Relaxed structures: P63/mmc MoS2(0001) on Fm-3m SrF2(111)

7 cells of MoS2(0001) on 4 of SrF2(111), with [41-50] along [10-1]; the film is strained by −2.8% and −2.8% in the plane and +1.8% along its normal. The learned potential PET-MAD placed the film on the substrate, for up to three pairs of terminations. DFT then relaxed up to 6 Å on each side of the interface, with the rest of the substrate held and the rest of the film rigid, and the same atoms of each slab alone.

The interface (48 F, 28 Mo, 56 S and 24 Sr atoms), relaxed in r2SCAN+rVV10:
156
Lattice="8.1655 0 0 -4.0827 7.0715 0 0 0 56" pbc="T T F"
F 0.004 0.002 6.514
F 4.087 0.002 6.514
F -2.037 3.538 6.514
F 2.046 3.538 6.514
Sr 2.043 1.178 7.329
Sr 6.126 1.178 7.329
Sr 0.002 4.714 7.329
Sr 4.085 4.714 7.329
F 0.004 2.357 8.168
F 4.087 2.357 8.168
F -2.038 5.893 8.168
F 2.045 5.893 8.168
F 2.043 1.18 9.806
F 6.125 1.18 9.806
F 0.001 4.716 9.806
F 4.084 4.716 9.806
Sr -0.002 2.357 10.645
Sr 4.081 2.357 10.645
Sr -2.044 5.893 10.645
Sr 2.039 5.893 10.645
F 0 0 11.482
F 4.083 0 11.482
F -2.041 3.536 11.482
F 2.041 3.536 11.482
F 0 2.357 13.149
F 4.083 2.357 13.149
F -2.041 5.893 13.149
F 2.041 5.893 13.149
Sr 0 0 13.982
Sr 4.083 0 13.982
Sr -2.041 3.536 13.982
Sr 2.041 3.536 13.982
F 2.041 1.179 14.816
F 6.124 1.179 14.816
F 0 4.714 14.816
F 4.083 4.714 14.816
F 0 0 16.482
F 4.083 0 16.482
F -2.041 3.536 16.482
F 2.041 3.536 16.482
Sr 2.041 1.179 17.316
Sr 6.124 1.179 17.316
Sr 0 4.714 17.316
Sr 4.083 4.714 17.316
F 0 2.357 18.149
F 4.083 2.357 18.149
F -2.041 5.893 18.149
F 2.041 5.893 18.149
F 2.041 1.179 19.816
F 6.124 1.179 19.816
F 0 4.714 19.816
F 4.083 4.714 19.816
Sr -0.002 2.358 20.648
Sr 4.083 2.357 20.648
Sr -2.042 5.891 20.648
Sr 2.041 5.892 20.64
F 8.164 -0.001 21.484
F -2.042 3.535 21.489
F 2.041 3.536 21.484
F 0 7.07 21.484
F -0.01 2.362 23.123
F 4.091 2.361 23.123
F -2.042 5.882 23.123
F 2.04 5.892 23.114
Sr 2.041 3.542 23.951
Sr 6.123 3.535 23.97
Sr 0.005 7.065 23.951
Sr 4.074 7.068 23.951
F 2.041 1.177 24.656
F 6.123 1.173 24.752
F 0.003 4.715 24.752
F 4.077 4.715 24.752
S 7.285 0.169 27.535
S 4.932 2.195 27.536
S -0.306 3.191 27.536
S 2.603 4.205 27.535
S -2.632 5.23 27.536
S 0.273 6.242 27.535
S 2.025 1.181 27.567
Mo 5.529 0.51 29.117
Mo 0.277 1.516 29.135
Mo 3.192 2.53 29.134
Mo 6.11 3.539 29.12
Mo 0.858 4.549 29.117
Mo 3.778 5.556 29.117
Mo -1.47 6.57 29.134
S 7.272 0.164 30.708
S 2.026 1.181 30.723
S 4.947 2.191 30.709
S -0.309 3.207 30.709
S 2.605 4.217 30.707
S -2.643 5.218 30.709
S 0.284 6.234 30.708
S 5.524 0.504 33.849
S 0.275 1.514 33.849
S 3.191 2.524 33.849
S 6.107 3.534 33.849
S 0.858 4.545 33.849
S 3.774 5.555 33.849
S -1.475 6.565 33.849
Mo 7.274 0.167 35.432
Mo 2.025 1.177 35.432
Mo 4.941 2.188 35.432
Mo -0.309 3.198 35.432
Mo 2.608 4.208 35.432
Mo -2.642 5.218 35.432
Mo 0.275 6.228 35.432
S 5.524 0.504 37.016
S 0.275 1.514 37.016
S 3.191 2.524 37.016
S 6.107 3.534 37.016
S 0.858 4.545 37.016
S 3.774 5.555 37.016
S -1.475 6.565 37.016
S 7.274 0.167 40.16
S 2.025 1.177 40.16
S 4.941 2.188 40.16
S -0.309 3.198 40.16
S 2.608 4.208 40.16
S -2.642 5.218 40.16
S 0.275 6.228 40.16
Mo 5.524 0.504 41.743
Mo 0.275 1.514 41.743
Mo 3.191 2.524 41.743
Mo 6.107 3.534 41.743
Mo 0.858 4.545 41.743
Mo 3.774 5.555 41.743
Mo -1.475 6.565 41.743
S 7.274 0.167 43.326
S 2.025 1.177 43.326
S 4.941 2.188 43.326
S -0.309 3.198 43.326
S 2.608 4.208 43.326
S -2.642 5.218 43.326
S 0.275 6.228 43.326
S 5.522 0.495 46.365
S 0.273 1.506 46.365
S 3.189 2.516 46.365
S 6.105 3.526 46.365
S 0.856 4.536 46.365
S 3.772 5.546 46.365
S -1.477 6.557 46.365
Mo 7.273 0.157 47.947
Mo 2.024 1.167 47.947
Mo 4.94 2.178 47.947
Mo -0.309 3.188 47.947
Mo 2.607 4.198 47.947
Mo -2.642 5.208 47.947
Mo 0.274 6.218 47.947
S 5.522 0.496 49.531
S 0.273 1.506 49.531
S 3.189 2.516 49.531
S 6.106 3.527 49.531
S 0.856 4.537 49.531
S 3.773 5.547 49.531
S -1.477 6.557 49.531

The strained slab of P63/mmc MoS2(0001) alone (28 Mo and 56 S atoms), relaxed in r2SCAN+rVV10:
84
Lattice="8.1655 0 0 -4.0827 7.0715 0 0 0 35.84" pbc="T T F"
S 7.267 0.166 6.977
S 2.018 1.176 6.977
S 4.934 2.187 6.977
S -0.315 3.197 6.977
S 2.601 4.207 6.977
S -2.648 5.217 6.977
S 0.268 6.228 6.977
Mo 5.516 0.502 8.56
Mo 0.266 1.511 8.56
Mo 3.182 2.522 8.56
Mo 6.099 3.532 8.561
Mo 0.85 4.542 8.56
Mo 3.766 5.552 8.56
Mo -1.483 6.563 8.56
S 7.266 0.166 10.143
S 2.016 1.177 10.142
S 4.932 2.187 10.143
S -0.317 3.196 10.142
S 2.6 4.207 10.143
S -2.65 5.217 10.142
S 0.267 6.228 10.143
S 5.526 0.505 13.182
S 0.276 1.516 13.182
S 3.192 2.526 13.182
S 6.109 3.536 13.182
S 0.859 4.546 13.182
S 3.776 5.556 13.182
S -1.474 6.567 13.182
Mo 7.275 0.169 14.765
Mo 2.026 1.179 14.765
Mo 4.942 2.189 14.765
Mo -0.307 3.199 14.765
Mo 2.609 4.21 14.765
Mo -2.64 5.22 14.765
Mo 0.276 6.23 14.765
S 5.526 0.505 16.348
S 0.276 1.516 16.348
S 3.192 2.526 16.348
S 6.109 3.536 16.348
S 0.859 4.546 16.348
S 3.776 5.556 16.348
S -1.474 6.567 16.348
S 7.275 0.169 19.492
S 2.026 1.179 19.492
S 4.942 2.189 19.492
S -0.307 3.199 19.492
S 2.609 4.21 19.492
S -2.64 5.22 19.492
S 0.276 6.23 19.492
Mo 5.526 0.505 21.075
Mo 0.276 1.516 21.075
Mo 3.192 2.526 21.075
Mo 6.109 3.536 21.075
Mo 0.859 4.546 21.075
Mo 3.776 5.556 21.075
Mo -1.474 6.567 21.075
S 7.275 0.169 22.658
S 2.026 1.179 22.658
S 4.942 2.189 22.658
S -0.307 3.199 22.658
S 2.609 4.21 22.658
S -2.64 5.22 22.658
S 0.276 6.23 22.658
S 5.523 0.497 25.697
S 0.274 1.507 25.697
S 3.19 2.518 25.697
S 6.107 3.528 25.697
S 0.857 4.538 25.697
S 3.774 5.548 25.697
S -1.476 6.558 25.697
Mo 7.274 0.159 27.28
Mo 2.025 1.169 27.28
Mo 4.941 2.179 27.28
Mo -0.308 3.189 27.28
Mo 2.608 4.2 27.28
Mo -2.641 5.21 27.28
Mo 0.275 6.22 27.28
S 5.524 0.498 28.863
S 0.275 1.508 28.863
S 3.191 2.518 28.863
S 6.107 3.528 28.863
S 0.858 4.538 28.863
S 3.774 5.549 28.863
S -1.475 6.559 28.863
